Relaxed surfaces of CdInTeSb (Pmn21)

Miller indices refer to the conventional cell with roughly a = 4.6 Å, b = 9.2 Å, c = 6.5 Å. A slab's termination, or an adsorbate's site, needn't be the most stable one. Unless it was free, the lattice is the bulk crystal's, which may come from another functional.

A (010) slab (4 Cd, 4 In, 4 Sb and 4 Te atoms), relaxed in r2SCAN+rVV10:
16
Lattice="4.5983 0 0 0 6.5295 0 0 0 30.5536" pbc="T T F"
Te 0 1.488 7.008
Cd 2.299 2.895 7.766
In 0 0.126 9.503
Sb 2.299 5.037 9.498
Sb 0 1.746 11.813
In 2.299 3.369 11.762
Cd 0 0.038 14.006
Te 2.299 4.898 14.169
Te 0 1.633 16.385
Cd 2.299 3.302 16.547
Sb 2.299 5.01 18.741
In 0 0.105 18.791
Sb 0 1.772 21.056
In 2.299 3.391 21.051
Cd 0 6.16 22.787
Te 2.299 4.753 23.545

A (100) slab (6 Cd, 6 In, 6 Sb and 6 Te atoms), relaxed in r2SCAN+rVV10:
24
Lattice="6.5295 0 0 0 9.233 0 0 0 25.8757" pbc="T T F"
Sb 5.113 3.472 6.837
Te 4.804 8.074 7
Cd 3.656 1.317 7.784
In 3.643 5.633 7.779
In 6.422 3.541 9.342
Cd 6.383 8.034 9.328
Te 1.468 1.149 9.541
Sb 1.542 5.816 9.586
Sb 4.864 3.413 11.71
Te 4.749 8.088 11.714
Cd 3.139 1.222 11.875
In 3.201 5.674 11.871
In 6.466 3.559 14.004
Cd 6.404 8.011 14
Te 1.484 1.145 14.162
Sb 1.599 5.82 14.165
Sb 4.806 3.417 16.29
Te 4.733 8.084 16.335
Cd 3.119 1.199 16.548
In 3.157 5.692 16.534
In 0.378 3.6 18.096
Cd 0.392 7.916 18.091
Te 1.539 1.159 18.875
Sb 1.848 5.761 19.039

A (122) slab (10 Cd, 10 In, 10 Sb and 10 Te atoms), relaxed in r2SCAN+rVV10 with the first 8 atoms held:
40
Lattice="11.2788 0 0 -3.7801 10.658 0 0 0 23.7276" pbc="T T F"
In 3.783 4.236 11.827
Cd -0.014 6.949 11.802
Te 8.422 7.032 11.813
Te 4.657 9.683 11.805
Sb 4.743 1.605 11.872
In 7.547 1.743 11.925
Sb 0.979 4.352 11.919
Cd 7.5 9.733 11.871
Sb 8.298 6.776 6.926
Te 4.58 1.629 7.046
Sb 0.84 4.108 7.007
Te 4.522 9.563 6.963
Cd 7.188 9.178 7.728
Cd 7.273 1.331 7.813
In -0.346 6.544 7.756
In 3.487 4.073 7.877
In 7.587 5.629 9.402
Cd 3.762 8.361 9.376
Te 0.91 0.353 9.494
Cd 3.758 0.451 9.505
Te 0.894 8.385 9.498
Sb 8.525 2.989 9.611
In 0.06 3.09 9.559
Sb 4.771 5.755 9.662
Te 0.993 8.401 14.036
Sb 1.063 0.345 14.108
Te 4.67 5.722 14.116
In 0.014 2.946 14.189
Cd 7.514 5.639 14.176
In 3.884 0.466 14.332
Sb 8.483 3.014 14.254
Cd 3.864 8.494 14.315
Cd -0.285 6.652 15.771
Cd 3.623 3.822 15.916
In 7.168 9.43 15.9
In 7.292 1.212 16.033
Te 0.88 4.255 16.555
Te 8.35 6.961 16.568
Sb 4.622 1.423 16.859
Sb 4.585 9.425 16.87
